Relaxed surfaces of Ag5Pt13Mg2 (R3m)

Miller indices refer to the conventional cell with roughly a = 5.6 Å, c = 34.7 Å. A slab's termination, or an adsorbate's site, needn't be the most stable one. Unless it was free, the lattice is the bulk crystal's, which may come from another functional.

A (0001) slab (5 Ag, 2 Mg and 13 Pt atoms), relaxed in r2SCAN with the first 4 atoms held:
20
Lattice="5.5743 0 0 -2.7871 4.8275 0 0 0 23.7642" pbc="T T F"
Pt 1.398 0.807 11.93
Pt 4.177 0.807 11.93
Mg 0 3.218 11.916
Pt 2.787 3.214 11.93
Ag 0 0 7.21
Ag -1.385 2.419 7.243
Ag 1.385 2.419 7.243
Ag 0 4.818 7.243
Pt 2.787 1.609 9.572
Pt 0 1.607 9.657
Pt -1.395 4.024 9.657
Pt 1.395 4.024 9.657
Mg 0 0 14.162
Pt 2.787 0.01 14.155
Pt 1.402 2.409 14.155
Pt 4.172 2.409 14.155
Pt 0 1.592 16.376
Pt -1.408 4.031 16.376
Pt 1.408 4.031 16.376
Ag 2.787 1.609 16.685

A (0001) slab with H2O added as an adsorbate (15 Ag, 2 H, 6 Mg, 1 O and 39 Pt atoms), relaxed in r2SCAN with the first 36 atoms held:
63
Lattice="0 9.6549 0 -8.3614 4.8275 0 0 0 23.7642" pbc="T T F"
Ag 0 0 5.96
Ag -4.189 2.419 5.993
Ag -1.385 2.419 5.993
Ag -5.574 4.818 5.993
Ag -2.787 4.827 5.96
Ag 0 4.818 5.993
Ag -6.976 7.246 5.993
Ag -4.172 7.246 5.993
Ag -1.402 7.246 5.993
Ag -2.787 9.645 5.993
Ag -5.574 9.655 5.96
Ag -6.959 12.074 5.993
Pt -2.787 1.609 8.322
Pt -5.574 6.437 8.322
Pt 0 6.437 8.322
Pt 0 1.607 8.407
Pt -6.97 4.024 8.407
Pt -4.179 4.024 8.407
Pt -1.395 4.024 8.407
Pt -2.787 6.434 8.407
Pt -6.966 8.851 8.407
Pt -4.183 8.851 8.407
Pt -1.392 8.851 8.407
Pt -5.574 11.262 8.407
Pt -1.398 0.807 10.68
Mg -5.574 3.218 10.666
Pt -2.787 3.214 10.68
Mg 0 3.218 10.666
Pt -6.964 5.634 10.68
Pt -4.185 5.634 10.68
Pt -1.39 5.634 10.68
Pt -5.574 8.041 10.68
Mg -2.787 8.046 10.666
Pt 0 8.041 10.68
Pt -6.972 10.462 10.68
Pt -4.177 10.462 10.68
Mg 0 0.009 12.931
Pt -4.167 2.417 12.904
Pt -1.388 2.403 12.92
Pt -5.572 4.839 12.906
Mg -2.786 4.832 12.912
Pt 0 4.838 12.912
Pt -6.97 7.227 12.922
Pt -4.193 7.244 12.905
Pt -1.385 7.238 12.906
Mg -5.575 9.658 12.911
Pt -2.787 9.667 12.905
Pt -6.977 12.065 12.906
Pt -6.978 4.036 15.13
Pt -4.162 4.052 15.134
Pt -1.421 4.068 15.137
Pt -2.783 6.441 15.133
Pt -6.939 8.895 15.131
Pt -4.194 8.879 15.134
Pt -1.38 8.866 15.136
Pt -5.574 11.268 15.129
Pt -8.353 6.481 15.176
Ag -2.795 1.625 15.413
Ag -5.561 6.453 15.435
Ag -8.36 11.285 15.463
H -0.273 0.471 17.617
O -0.005 1.401 17.588
H -0.792 1.902 17.836

A (0001) slab with H2O added as an adsorbate (15 Ag, 2 H, 6 Mg, 1 O and 39 Pt atoms), relaxed in r2SCAN with the first 36 atoms held:
63
Lattice="0 9.6549 0 -8.3614 4.8275 0 0 0 23.7642" pbc="T T F"
Ag 0 0 5.96
Ag -4.189 2.419 5.993
Ag -1.385 2.419 5.993
Ag -5.574 4.818 5.993
Ag -2.787 4.827 5.96
Ag 0 4.818 5.993
Ag -6.976 7.246 5.993
Ag -4.172 7.246 5.993
Ag -1.402 7.246 5.993
Ag -2.787 9.645 5.993
Ag -5.574 9.655 5.96
Ag -6.959 12.074 5.993
Pt -2.787 1.609 8.322
Pt -5.574 6.437 8.322
Pt 0 6.437 8.322
Pt 0 1.607 8.407
Pt -6.97 4.024 8.407
Pt -4.179 4.024 8.407
Pt -1.395 4.024 8.407
Pt -2.787 6.434 8.407
Pt -6.966 8.851 8.407
Pt -4.183 8.851 8.407
Pt -1.392 8.851 8.407
Pt -5.574 11.262 8.407
Pt -1.398 0.807 10.68
Mg -5.574 3.218 10.666
Pt -2.787 3.214 10.68
Mg 0 3.218 10.666
Pt -6.964 5.634 10.68
Pt -4.185 5.634 10.68
Pt -1.39 5.634 10.68
Pt -5.574 8.041 10.68
Mg -2.787 8.046 10.666
Pt 0 8.041 10.68
Pt -6.972 10.462 10.68
Pt -4.177 10.462 10.68
Mg -0.001 0 12.91
Pt -1.402 2.411 12.905
Pt -5.574 4.84 12.912
Mg -2.786 4.828 12.911
Pt 0 4.836 12.906
Pt -6.956 7.233 12.914
Pt -4.193 7.233 12.914
Pt -1.386 7.238 12.906
Mg -5.574 9.653 12.913
Pt -2.786 9.664 12.907
Pt -6.975 12.063 12.905
Pt -4.174 12.062 12.906
Pt -0.004 1.587 15.127
Pt -4.158 4.029 15.125
Pt -1.407 4.03 15.131
Pt -2.783 6.416 15.127
Pt -6.953 8.862 15.127
Pt -4.194 8.863 15.127
Pt -1.379 8.858 15.132
Pt -5.573 11.247 15.132
Pt -6.989 13.682 15.124
Ag -2.787 1.608 15.445
Ag 0 6.435 15.445
Ag -5.569 6.445 15.506
H -5.46 4.923 17.974
H -6.835 5.573 17.954
O -5.895 5.782 18.011

A (0001) slab with H2O added as an adsorbate (15 Ag, 2 H, 6 Mg, 1 O and 39 Pt atoms), relaxed in r2SCAN with the first 36 atoms held:
63
Lattice="0 9.6549 0 -8.3614 4.8275 0 0 0 23.7642" pbc="T T F"
Ag -2.787 1.609 5.829
Ag -5.574 6.437 5.829
Ag 0 6.437 5.829
Pt 0 1.592 6.138
Pt -6.983 4.031 6.138
Pt -4.166 4.031 6.138
Pt -1.408 4.031 6.138
Pt -2.787 6.42 6.138
Pt -6.953 8.859 6.138
Pt -4.195 8.859 6.138
Pt -1.379 8.859 6.138
Pt -5.574 11.247 6.138
Mg 0 0 8.353
Pt -4.172 2.409 8.359
Pt -1.402 2.409 8.359
Pt -5.574 4.838 8.359
Mg -2.787 4.827 8.353
Pt 0 4.838 8.359
Pt -6.959 7.236 8.359
Pt -4.19 7.236 8.359
Pt -1.385 7.236 8.359
Mg -5.574 9.655 8.353
Pt -2.787 9.665 8.359
Pt -6.977 12.064 8.359
Pt -1.398 0.807 10.584
Mg -5.574 3.218 10.598
Pt -2.787 3.214 10.584
Mg 0 3.218 10.598
Pt -6.964 5.634 10.584
Pt -4.185 5.634 10.584
Pt -1.39 5.634 10.584
Pt -5.574 8.041 10.584
Mg -2.787 8.046 10.598
Pt 0 8.041 10.584
Pt -6.972 10.462 10.584
Pt -4.177 10.462 10.584
Pt -2.787 1.61 12.939
Pt 0 1.607 12.859
Pt -6.966 4.027 12.864
Pt -4.182 4.027 12.864
Pt -1.394 4.023 12.855
Pt -2.787 6.434 12.859
Pt -0.001 6.437 12.939
Pt -6.965 8.852 12.858
Pt -4.183 8.852 12.858
Pt -1.394 8.851 12.855
Pt -5.574 11.264 12.856
Pt -5.574 6.436 12.955
Ag -0.008 0.004 15.292
Ag -4.187 2.418 15.259
Ag -1.389 2.423 15.274
Ag -5.574 4.829 15.311
Ag -2.779 4.832 15.292
Ag -0.001 4.824 15.273
Ag -6.982 7.257 15.268
Ag -4.166 7.257 15.268
Ag -1.398 7.251 15.274
Ag -5.574 9.66 15.311
Ag -2.786 9.651 15.273
Ag -6.961 12.073 15.259
O -5.574 4.926 17.894
H -6.338 4.362 18.061
H -4.81 4.362 18.061

A (0001) slab with NH3 added as an adsorbate (15 Ag, 3 H, 6 Mg, 1 N and 39 Pt atoms), relaxed in r2SCAN with the first 36 atoms held:
64
Lattice="0 9.6549 0 -8.3614 4.8275 0 0 0 23.7642" pbc="T T F"
Ag 0 0 5.96
Ag -4.189 2.419 5.993
Ag -1.385 2.419 5.993
Ag -5.574 4.818 5.993
Ag -2.787 4.827 5.96
Ag 0 4.818 5.993
Ag -6.976 7.246 5.993
Ag -4.172 7.246 5.993
Ag -1.402 7.246 5.993
Ag -2.787 9.645 5.993
Ag -5.574 9.655 5.96
Ag -6.959 12.074 5.993
Pt -2.787 1.609 8.322
Pt -5.574 6.437 8.322
Pt 0 6.437 8.322
Pt 0 1.607 8.407
Pt -6.97 4.024 8.407
Pt -4.179 4.024 8.407
Pt -1.395 4.024 8.407
Pt -2.787 6.434 8.407
Pt -6.966 8.851 8.407
Pt -4.183 8.851 8.407
Pt -1.392 8.851 8.407
Pt -5.574 11.262 8.407
Pt -1.398 0.807 10.68
Mg -5.574 3.218 10.666
Pt -2.787 3.214 10.68
Mg 0 3.218 10.666
Pt -6.964 5.634 10.68
Pt -4.185 5.634 10.68
Pt -1.39 5.634 10.68
Pt -5.574 8.041 10.68
Mg -2.787 8.046 10.666
Pt 0 8.041 10.68
Pt -6.972 10.462 10.68
Pt -4.177 10.462 10.68
Mg 0 0.004 12.935
Pt -4.161 2.415 12.9
Pt -1.378 2.388 12.932
Pt -5.576 4.833 12.904
Mg -2.785 4.826 12.907
Pt 0 4.829 12.914
Pt -6.984 7.216 12.932
Pt -4.201 7.243 12.9
Pt -1.385 7.234 12.903
Mg -5.576 9.654 12.907
Pt -2.785 9.661 12.904
Pt -6.976 12.061 12.903
Pt -4.163 4.045 15.13
Pt -1.431 4.071 15.136
Pt -2.785 6.435 15.125
Pt -6.93 8.898 15.136
Pt -4.198 8.873 15.13
Pt -1.383 8.853 15.129
Pt -5.576 11.262 15.125
Pt -6.979 13.681 15.129
Pt 0 1.671 15.232
Ag -5.555 6.445 15.4
Ag -2.806 11.272 15.4
Ag 0 6.451 15.453
N 0 1.466 17.397
H 0 0.485 17.652
H -0.825 1.913 17.779
H -7.536 6.741 17.779

A (0001) slab with NH3 added as an adsorbate (15 Ag, 3 H, 6 Mg, 1 N and 39 Pt atoms), relaxed in r2SCAN with the first 36 atoms held:
64
Lattice="0 9.6549 0 -8.3614 4.8275 0 0 0 23.7642" pbc="T T F"
Ag 0 0 5.96
Ag -4.189 2.419 5.993
Ag -1.385 2.419 5.993
Ag -5.574 4.818 5.993
Ag -2.787 4.827 5.96
Ag 0 4.818 5.993
Ag -6.976 7.246 5.993
Ag -4.172 7.246 5.993
Ag -1.402 7.246 5.993
Ag -2.787 9.645 5.993
Ag -5.574 9.655 5.96
Ag -6.959 12.074 5.993
Pt -2.787 1.609 8.322
Pt -5.574 6.437 8.322
Pt 0 6.437 8.322
Pt 0 1.607 8.407
Pt -6.97 4.024 8.407
Pt -4.179 4.024 8.407
Pt -1.395 4.024 8.407
Pt -2.787 6.434 8.407
Pt -6.966 8.851 8.407
Pt -4.183 8.851 8.407
Pt -1.392 8.851 8.407
Pt -5.574 11.262 8.407
Pt -1.398 0.807 10.68
Mg -5.574 3.218 10.666
Pt -2.787 3.214 10.68
Mg 0 3.218 10.666
Pt -6.964 5.634 10.68
Pt -4.185 5.634 10.68
Pt -1.39 5.634 10.68
Pt -5.574 8.041 10.68
Mg -2.787 8.046 10.666
Pt 0 8.041 10.68
Pt -6.972 10.462 10.68
Pt -4.177 10.462 10.68
Mg 0 0 12.908
Pt -4.166 2.406 12.919
Pt -1.408 2.406 12.918
Pt -5.576 4.836 12.905
Mg -2.787 4.828 12.908
Pt -6.96 7.238 12.905
Pt -4.187 7.236 12.905
Pt -1.387 7.236 12.905
Pt -8.36 9.663 12.905
Mg -5.574 9.655 12.908
Pt -2.787 9.672 12.919
Pt -6.976 12.066 12.905
Pt -6.98 4.03 15.133
Pt -4.166 4.044 15.122
Pt -1.409 4.044 15.123
Pt -8.351 6.413 15.122
Pt -2.787 6.423 15.133
Pt -6.956 8.857 15.133
Pt -4.206 8.853 15.123
Pt -1.368 8.853 15.123
Pt -5.585 11.241 15.122
Ag -5.574 6.436 15.451
Ag 0 6.437 15.451
Ag -2.788 11.263 15.536
N -2.785 1.647 17.94
H -1.938 2.085 18.279
H -3.579 2.173 18.281
H -2.834 10.364 18.315
